Relaxed structures from a DFT study of SiMe3(NHSiMe3) adsorbed on β-Si3N4(0001) with 6.0 F and 6.0 NH per nm²

They can include metastable forms and reference structures, such as a clean host or a free molecule. Learned potentials proposed many of the starting structures, and made any amorphous part.

A slab (C6F9H46N61Si47), relaxed in r2SCAN+rVV10 with the first 60 atoms held:
169
Lattice="13.1581 0 0 -6.5791 11.3953 0 0 0 32" pbc="T T F"
H 10.907 0.976 5
H 6.859 1.361 5
H 1.971 1.461 5
H 4.328 4.775 5
H 0.28 5.159 5
H 8.55 5.26 5
H -2.251 8.573 5
H 6.859 8.957 5
H 1.971 9.058 5
H 4.546 1.866 5.36
H -0.657 2.727 5.36
H 9.268 3.005 5.359
H -2.033 5.664 5.36
H 5.922 6.525 5.36
H 2.689 6.803 5.359
H 4.546 9.463 5.36
H -0.657 10.323 5.36
H -3.89 10.602 5.359
N 8.772 0 6.197
Si 10.487 0.212 6.197
Si 7.731 1.379 6.197
Si 1.52 2.207 6.197
N -0.203 2.392 6.197
N 4.609 2.426 6.197
N 8.752 2.779 6.197
N 2.193 3.798 6.197
Si 3.908 4.011 6.197
Si 1.152 5.177 6.197
Si 8.099 6.006 6.197
N -1.97 6.225 6.197
N 6.376 6.191 6.197
N 2.173 6.577 6.197
N -4.386 7.597 6.197
Si -2.672 7.809 6.197
Si 7.731 8.975 6.197
Si 1.52 9.804 6.197
N -0.203 9.989 6.197
N 4.609 10.023 6.197
N -4.406 10.375 6.197
N 4.386 0 7.649
N 10.985 1.02 7.649
N 1.97 1.372 7.649
N 6.782 1.406 7.649
Si 5.059 1.591 7.649
Si -1.152 2.42 7.649
Si 9.251 3.586 7.649
N -2.193 3.799 7.649
N 4.406 4.818 7.649
N 0.203 5.205 7.649
N 8.549 5.171 7.649
Si -1.52 5.389 7.649
Si 5.427 6.218 7.649
Si 2.672 7.384 7.649
N 4.386 7.597 7.649
N -2.173 8.617 7.649
N 1.97 8.969 7.649
N 6.782 9.003 7.649
Si 5.059 9.188 7.649
Si -1.152 10.017 7.649
Si -3.908 11.183 7.649
N 8.771 0 9.104
Si 10.488 0.201 9.092
Si 7.738 1.385 9.091
Si 1.51 2.21 9.093
N -0.219 2.386 9.103
N 4.621 2.415 9.106
N 8.753 2.794 9.102
N 2.193 3.797 9.103
Si 3.909 4 9.091
Si 1.16 5.184 9.092
Si 8.089 6.011 9.092
N -1.959 6.215 9.102
N 6.361 6.186 9.104
N 2.177 6.592 9.104
N -4.386 7.598 9.104
Si -2.669 7.8 9.093
Si 7.739 8.984 9.094
Si 1.509 9.807 9.092
N -0.219 9.984 9.106
N 4.622 10.012 9.105
N -4.402 10.392 9.106
N 10.948 1.026 10.536
N 1.992 1.398 10.538
N 6.792 1.372 10.535
N 4.37 4.827 10.532
N 0.212 5.17 10.534
N 8.572 5.197 10.535
N -2.207 8.624 10.538
N 1.997 8.995 10.535
N 6.796 8.97 10.54
Si 5.075 1.591 10.576
Si -1.166 2.406 10.567
Si 9.243 3.604 10.566
Si -1.504 5.384 10.566
Si 5.418 6.203 10.572
Si 2.666 7.4 10.57
Si 5.079 9.185 10.572
Si -1.162 10.003 10.575
Si -3.914 11.199 10.576
N 4.387 0.002 10.678
N 10.962 3.797 10.664
N 4.388 7.596 10.675
N -0.15 2.359 11.941
N 8.691 2.743 11.942
N 6.44 6.146 11.948
N -1.971 6.288 11.94
N 2.105 6.543 11.944
N -0.139 9.947 11.949
N 4.615 10.097 11.947
Si 10.467 0.228 11.982
Si 7.734 1.349 11.971
Si 1.536 2.221 11.978
N 4.613 2.505 11.952
Si 3.878 4.032 11.975
Si 1.144 5.151 11.98
Si 8.127 6.016 11.982
Si -2.691 7.818 11.98
Si 7.731 8.95 11.986
Si 1.548 9.81 11.982
N -4.464 10.341 11.954
N 2.188 3.799 12.128
N -4.384 7.596 12.135
N 2.195 11.392 12.135
H 4.614 1.98 12.82
H -0.615 2.59 12.81
H 9.144 3.019 12.804
H -1.939 5.768 12.808
H 5.977 6.396 12.815
H 2.55 6.822 12.81
H 4.642 9.574 12.814
H -0.608 10.153 12.824
H -4.011 10.617 12.819
F 6.778 1.338 13.25
F 4.324 4.898 13.237
F 8.635 5.192 13.25
F 10.921 1.073 13.255
F 2.014 1.408 13.259
F 0.186 5.128 13.255
F -2.212 8.635 13.259
F 6.769 8.921 13.256
F 2.055 8.99 13.251
H 4.448 -0.001 14.006
H 6.306 4.58 14.713
H 0.848 10.845 15.002
C -2.477 11.255 15.037
H 3.289 3.35 15.131
H -2.805 10.218 15.138
H 3.238 0.51 15.182
H 6.682 2.045 15.407
C 6.24 4.769 15.787
H 0.056 9.514 15.848
H 5.769 5.746 15.925
C 0.349 10.563 15.934
N 5.975 1.918 16.119
C 3.456 3.489 16.201
H 7.258 4.833 16.179
Si 5.46 0.276 16.266
H 3.018 4.451 16.483
Si 5.276 3.414 16.645
H 2.893 2.712 16.725
H 1.093 10.641 16.731
C -1.807 11.387 17.979
H -2.122 10.347 18.098
H 3.898 0.618 18.171
C 5.421 3.616 18.498
H 5.516 0.209 18.748
H 6.464 3.565 18.816
H 5.018 4.579 18.819
H 4.873 2.836 19.032

A slab (C6F9H46N61Si47), relaxed in r2SCAN+rVV10 with the first 60 atoms held:
169
Lattice="13.1581 0 0 -6.5791 11.3953 0 0 0 32" pbc="T T F"
H 10.907 0.976 5
H 6.859 1.361 5
H 1.971 1.461 5
H 4.328 4.775 5
H 0.28 5.159 5
H 8.55 5.26 5
H -2.251 8.573 5
H 6.859 8.957 5
H 1.971 9.058 5
H 4.546 1.866 5.36
H -0.657 2.727 5.36
H 9.268 3.005 5.359
H -2.033 5.664 5.36
H 5.922 6.525 5.36
H 2.689 6.803 5.359
H 4.546 9.463 5.36
H -0.657 10.323 5.36
H -3.89 10.602 5.359
N 8.772 0 6.197
Si 10.487 0.212 6.197
Si 7.731 1.379 6.197
Si 1.52 2.207 6.197
N -0.203 2.392 6.197
N 4.609 2.426 6.197
N 8.752 2.779 6.197
N 2.193 3.798 6.197
Si 3.908 4.011 6.197
Si 1.152 5.177 6.197
Si 8.099 6.006 6.197
N -1.97 6.225 6.197
N 6.376 6.191 6.197
N 2.173 6.577 6.197
N -4.386 7.597 6.197
Si -2.672 7.809 6.197
Si 7.731 8.975 6.197
Si 1.52 9.804 6.197
N -0.203 9.989 6.197
N 4.609 10.023 6.197
N -4.406 10.375 6.197
N 4.386 0 7.649
N 10.985 1.02 7.649
N 1.97 1.372 7.649
N 6.782 1.406 7.649
Si 5.059 1.591 7.649
Si -1.152 2.42 7.649
Si 9.251 3.586 7.649
N -2.193 3.799 7.649
N 4.406 4.818 7.649
N 0.203 5.205 7.649
N 8.549 5.171 7.649
Si -1.52 5.389 7.649
Si 5.427 6.218 7.649
Si 2.672 7.384 7.649
N 4.386 7.597 7.649
N -2.173 8.617 7.649
N 1.97 8.969 7.649
N 6.782 9.003 7.649
Si 5.059 9.188 7.649
Si -1.152 10.017 7.649
Si -3.908 11.183 7.649
N 8.772 -0.001 9.104
Si 10.489 0.201 9.093
Si 7.739 1.385 9.092
Si 1.508 2.211 9.092
N -0.22 2.387 9.105
N 4.621 2.417 9.103
N 8.756 2.794 9.104
N 2.192 3.799 9.104
Si 3.908 4 9.09
Si 1.159 5.185 9.093
Si 8.089 6.01 9.091
N -1.958 6.214 9.104
N 6.36 6.185 9.105
N 2.177 6.592 9.105
N -4.387 7.598 9.103
Si -2.67 7.799 9.092
Si 7.738 8.983 9.092
Si 1.51 9.807 9.093
N -0.218 9.984 9.104
N 4.621 10.012 9.105
N -4.403 10.392 9.104
N 10.949 1.026 10.538
N 1.994 1.399 10.536
N 6.793 1.373 10.534
N 4.37 4.826 10.533
N 0.212 5.171 10.537
N 8.577 5.198 10.532
N -2.209 8.626 10.535
N 1.994 8.994 10.537
N 6.792 8.971 10.537
Si 5.078 1.589 10.568
Si -1.165 2.404 10.572
Si 9.242 3.601 10.573
Si -1.505 5.388 10.571
Si 5.419 6.203 10.573
Si 2.665 7.4 10.573
Si 5.076 9.185 10.573
Si -1.163 10.004 10.569
Si -3.913 11.201 10.568
N 4.387 0.002 10.669
N 10.964 3.797 10.675
N 4.387 7.595 10.676
N -0.145 2.349 11.948
N 4.61 2.5 11.943
N 8.681 2.745 11.949
N 6.442 6.14 11.948
N -1.968 6.301 11.945
N 2.11 6.541 11.948
N -0.144 9.951 11.944
N 4.606 10.092 11.949
N -4.466 10.345 11.943
Si 10.463 0.226 11.984
Si 7.724 1.349 11.981
Si 1.542 2.215 11.981
Si 3.876 4.023 11.968
Si 1.145 5.151 11.982
Si 8.131 6.019 11.976
Si -2.694 7.83 11.981
Si 7.729 8.955 11.98
Si 1.542 9.814 11.982
N 8.77 -0.001 12.134
N 2.187 3.797 12.131
N -4.387 7.602 12.129
H 4.611 1.964 12.803
H -0.611 2.586 12.814
H 9.13 3.02 12.815
H -1.955 5.774 12.81
H 5.982 6.363 12.823
H 2.552 6.828 12.814
H 4.602 9.555 12.809
H -0.61 10.19 12.81
H -4.027 10.629 12.81
F 6.752 1.314 13.246
F 4.331 4.873 13.243
F 8.653 5.207 13.242
F 10.921 1.07 13.256
F 2.048 1.401 13.255
F 0.188 5.127 13.257
F -2.236 8.671 13.255
F 6.776 8.948 13.254
F 2.032 8.996 13.257
H 4.685 7.53 14.058
H 7.56 3.33 14.656
H 7.774 7.108 15.038
C 4.497 7.812 15.098
H 4.624 8.895 15.173
H 4.713 2.33 15.266
H 4.753 5.039 15.274
H 3.45 7.588 15.32
C 7.761 3.43 15.724
H 8.491 4.234 15.85
N 5.39 5.23 16.035
C 7.422 7.393 16.031
H 8.213 2.498 16.075
H 7.576 8.469 16.145
C 4.98 2.38 16.327
Si 5.631 6.92 16.302
H 5.424 1.418 16.594
Si 6.163 3.799 16.627
H 8.063 6.889 16.76
H 4.054 2.497 16.894
C 5.155 7.425 18.038
H 4.115 7.168 18.25
H 5.27 8.503 18.178
C 6.537 4 18.446
H 7.234 4.824 18.621
H 7.002 3.095 18.846
H 5.777 6.929 18.785
H 5.633 4.2 19.024

A slab (C6F9H46N61Si47), relaxed in r2SCAN+rVV10 with the first 60 atoms held:
169
Lattice="13.1581 0 0 -6.5791 11.3953 0 0 0 32" pbc="T T F"
H 10.907 0.976 5
H 6.859 1.361 5
H 1.971 1.461 5
H 4.328 4.775 5
H 0.28 5.159 5
H 8.55 5.26 5
H -2.251 8.573 5
H 6.859 8.957 5
H 1.971 9.058 5
H 4.546 1.866 5.36
H -0.657 2.727 5.36
H 9.268 3.005 5.359
H -2.033 5.664 5.36
H 5.922 6.525 5.36
H 2.689 6.803 5.359
H 4.546 9.463 5.36
H -0.657 10.323 5.36
H -3.89 10.602 5.359
N 8.772 0 6.197
Si 10.487 0.212 6.197
Si 7.731 1.379 6.197
Si 1.52 2.207 6.197
N -0.203 2.392 6.197
N 4.609 2.426 6.197
N 8.752 2.779 6.197
N 2.193 3.798 6.197
Si 3.908 4.011 6.197
Si 1.152 5.177 6.197
Si 8.099 6.006 6.197
N -1.97 6.225 6.197
N 6.376 6.191 6.197
N 2.173 6.577 6.197
N -4.386 7.597 6.197
Si -2.672 7.809 6.197
Si 7.731 8.975 6.197
Si 1.52 9.804 6.197
N -0.203 9.989 6.197
N 4.609 10.023 6.197
N -4.406 10.375 6.197
N 4.386 0 7.649
N 10.985 1.02 7.649
N 1.97 1.372 7.649
N 6.782 1.406 7.649
Si 5.059 1.591 7.649
Si -1.152 2.42 7.649
Si 9.251 3.586 7.649
N -2.193 3.799 7.649
N 4.406 4.818 7.649
N 0.203 5.205 7.649
N 8.549 5.171 7.649
Si -1.52 5.389 7.649
Si 5.427 6.218 7.649
Si 2.672 7.384 7.649
N 4.386 7.597 7.649
N -2.173 8.617 7.649
N 1.97 8.969 7.649
N 6.782 9.003 7.649
Si 5.059 9.188 7.649
Si -1.152 10.017 7.649
Si -3.908 11.183 7.649
N 8.772 0.001 9.104
Si 10.488 0.203 9.092
Si 7.739 1.387 9.094
Si 1.508 2.211 9.092
N -0.22 2.388 9.106
N 4.622 2.415 9.106
N 8.756 2.795 9.106
N 2.192 3.799 9.104
Si 3.909 3.999 9.092
Si 1.159 5.184 9.091
Si 8.089 6.008 9.093
N -1.957 6.214 9.105
N 6.361 6.183 9.103
N 2.175 6.592 9.102
N -4.386 7.596 9.104
Si -2.669 7.799 9.092
Si 7.74 8.982 9.092
Si 1.509 9.809 9.092
N -0.219 9.985 9.104
N 4.62 10.013 9.103
N -4.403 10.391 9.104
N 10.952 1.026 10.537
N 1.995 1.4 10.535
N 6.796 1.376 10.54
N 4.369 4.825 10.536
N 0.213 5.172 10.536
N 8.571 5.196 10.539
N -2.207 8.624 10.536
N 1.993 8.995 10.535
N 6.793 8.968 10.534
Si 5.079 1.59 10.574
Si -1.163 2.406 10.574
Si 9.243 3.601 10.576
Si -1.505 5.388 10.573
Si 5.414 6.203 10.567
Si 2.665 7.402 10.566
Si 5.077 9.181 10.565
Si -1.162 10.003 10.571
Si -3.914 11.2 10.57
N 4.387 0.001 10.674
N -2.193 3.799 10.676
N 4.385 7.595 10.663
N -0.142 2.355 11.95
N 4.613 2.501 11.949
N 6.432 6.157 11.942
N -1.972 6.299 11.949
N 2.115 6.542 11.941
N -0.141 9.949 11.946
N 4.607 10.084 11.939
N -4.473 10.342 11.944
Si 10.467 0.218 11.978
Si 7.732 1.352 11.986
Si 1.544 2.217 11.979
N 8.697 2.742 11.954
Si 3.887 4.029 11.983
Si 1.153 5.152 11.973
Si 8.118 6.021 11.98
Si -2.697 7.83 11.982
Si 7.725 8.95 11.98
Si 1.546 9.813 11.982
N 2.193 3.798 12.139
N 8.769 7.599 12.132
N 2.195 11.393 12.134
H 4.647 1.982 12.818
H -0.608 2.584 12.821
H 9.168 3.003 12.815
H -1.994 5.763 12.809
H 5.965 6.392 12.809
H 2.558 6.826 12.806
H 4.65 9.569 12.81
H -0.607 10.19 12.812
H -4.032 10.624 12.811
F 2.049 1.389 13.245
F -2.241 8.683 13.248
F 10.948 1.034 13.257
F 6.769 1.325 13.256
F 4.342 4.876 13.255
F 0.199 5.149 13.252
F 8.601 5.209 13.261
F 6.766 8.928 13.255
F 2.042 8.991 13.255
H -2.119 3.844 13.976
H -1.059 6.708 14.939
H 2.843 3.041 14.988
C 10.727 3.636 15.006
H 9.664 3.88 15.085
H 0.239 1.156 15.184
H 10.844 2.563 15.171
H 0.772 4.737 15.482
H -2.648 6.715 15.709
C -1.599 6.44 15.851
C 2.87 2.963 16.076
N 0.262 4.209 16.177
Si -1.416 4.622 16.242
C 0.323 1.239 16.27
H 3.465 2.082 16.331
H 3.394 3.841 16.463
H 0.884 0.372 16.628
H 12.472 1.164 16.686
H -1.199 7.06 16.656
Si 1.143 2.844 16.785
C -2.091 4.23 17.939
H 10.016 4.521 18.003
H 11.12 3.161 18.159
C 1.235 2.873 18.652
H -1.545 4.759 18.722
H 1.841 2.041 19.02
H 1.687 3.801 19.008
H 0.248 2.787 19.111

A slab (C6F9H46N61Si47), relaxed in r2SCAN+rVV10 with the first 60 atoms held:
169
Lattice="13.1581 0 0 -6.5791 11.3953 0 0 0 32" pbc="T T F"
H 10.907 0.976 5
H 6.859 1.361 5
H 1.971 1.461 5
H 4.328 4.775 5
H 0.28 5.159 5
H 8.55 5.26 5
H -2.251 8.573 5
H 6.859 8.957 5
H 1.971 9.058 5
H 4.546 1.866 5.36
H -0.657 2.727 5.36
H 9.268 3.005 5.359
H -2.033 5.664 5.36
H 5.922 6.525 5.36
H 2.689 6.803 5.359
H 4.546 9.463 5.36
H -0.657 10.323 5.36
H -3.89 10.602 5.359
N 8.772 0 6.197
Si 10.487 0.212 6.197
Si 7.731 1.379 6.197
Si 1.52 2.207 6.197
N -0.203 2.392 6.197
N 4.609 2.426 6.197
N 8.752 2.779 6.197
N 2.193 3.798 6.197
Si 3.908 4.011 6.197
Si 1.152 5.177 6.197
Si 8.099 6.006 6.197
N -1.97 6.225 6.197
N 6.376 6.191 6.197
N 2.173 6.577 6.197
N -4.386 7.597 6.197
Si -2.672 7.809 6.197
Si 7.731 8.975 6.197
Si 1.52 9.804 6.197
N -0.203 9.989 6.197
N 4.609 10.023 6.197
N -4.406 10.375 6.197
N 4.386 0 7.649
N 10.985 1.02 7.649
N 1.97 1.372 7.649
N 6.782 1.406 7.649
Si 5.059 1.591 7.649
Si -1.152 2.42 7.649
Si 9.251 3.586 7.649
N -2.193 3.799 7.649
N 4.406 4.818 7.649
N 0.203 5.205 7.649
N 8.549 5.171 7.649
Si -1.52 5.389 7.649
Si 5.427 6.218 7.649
Si 2.672 7.384 7.649
N 4.386 7.597 7.649
N -2.173 8.617 7.649
N 1.97 8.969 7.649
N 6.782 9.003 7.649
Si 5.059 9.188 7.649
Si -1.152 10.017 7.649
Si -3.908 11.183 7.649
N 8.772 -0.001 9.104
Si 10.489 0.201 9.092
Si 7.739 1.384 9.09
Si 1.509 2.21 9.093
N -0.219 2.386 9.104
N 4.621 2.416 9.106
N 8.754 2.793 9.103
N 2.192 3.797 9.103
Si 3.908 4 9.091
Si 1.16 5.183 9.092
Si 8.089 6.01 9.092
N -1.959 6.214 9.103
N 6.36 6.185 9.105
N 2.176 6.592 9.104
N -4.386 7.598 9.104
Si -2.669 7.8 9.092
Si 7.739 8.983 9.093
Si 1.509 9.806 9.093
N -0.219 9.984 9.105
N 4.622 10.012 9.105
N -4.402 10.392 9.105
N 10.948 1.027 10.536
N 1.993 1.397 10.537
N 6.793 1.371 10.534
N 4.367 4.829 10.532
N 0.212 5.169 10.534
N 8.574 5.197 10.534
N -2.208 8.625 10.537
N 1.995 8.994 10.537
N 6.795 8.969 10.539
Si 5.076 1.591 10.574
Si -1.165 2.406 10.569
Si 9.243 3.603 10.568
Si -1.504 5.385 10.568
Si 5.418 6.203 10.574
Si 2.665 7.398 10.572
Si 5.078 9.184 10.572
Si -1.163 10.004 10.572
Si -3.914 11.198 10.573
N 4.386 0.002 10.676
N 10.963 3.797 10.669
N 4.387 7.596 10.676
N -0.148 2.354 11.944
N 4.619 2.51 11.949
N 8.687 2.743 11.943
N 6.44 6.14 11.95
N -1.968 6.293 11.942
N 2.105 6.541 11.945
N -0.142 9.95 11.948
N 4.616 10.096 11.948
N -4.464 10.338 11.949
Si 10.468 0.228 11.982
Si 7.734 1.346 11.97
Si 1.538 2.216 11.981
Si 3.877 4.032 11.975
Si 1.143 5.148 11.981
Si 8.129 6.014 11.981
Si -2.693 7.822 11.98
Si 7.73 8.948 11.984
Si 1.545 9.811 11.982
N 2.187 3.795 12.128
N -4.385 7.595 12.133
N 2.196 11.392 12.133
H 4.659 2.001 12.824
H -0.614 2.589 12.812
H 9.139 3.021 12.806
H -1.943 5.77 12.809
H 5.976 6.371 12.821
H 2.553 6.817 12.81
H 4.646 9.574 12.815
H -0.614 10.177 12.816
H -3.995 10.601 12.809
F 6.771 1.318 13.245
F 4.318 4.894 13.241
F 8.649 5.192 13.245
F 10.92 1.073 13.256
F 2.021 1.397 13.257
F 0.186 5.124 13.254
F -2.226 8.652 13.257
F 6.771 8.924 13.257
F 2.043 8.995 13.258
H 4.253 0.211 14.079
H 6.512 4.542 14.596
H 3.261 3.115 15.095
C -2.511 11.271 15.104
H -3.539 10.902 15.152
H 8.825 2.57 15.257
H -1.848 10.425 15.304
H 6.458 1.274 15.383
C 6.373 4.715 15.665
H 5.323 4.975 15.822
H 6.984 5.576 15.95
N 5.98 1.784 16.115
C 3.144 2.658 16.08
H 2.11 2.315 16.168
Si 4.352 1.254 16.347
C 8.669 2.843 16.305
H 9.286 3.722 16.507
Si 6.858 3.185 16.627
H 3.293 3.446 16.825
H 9.043 2.018 16.916
C 4.082 0.571 18.066
H 3.055 0.221 18.197
H -1.827 11.127 18.264
C 6.53 3.488 18.441
H 5.47 3.686 18.625
H 4.27 1.33 18.829
H 7.086 4.358 18.798
H 6.818 2.628 19.049
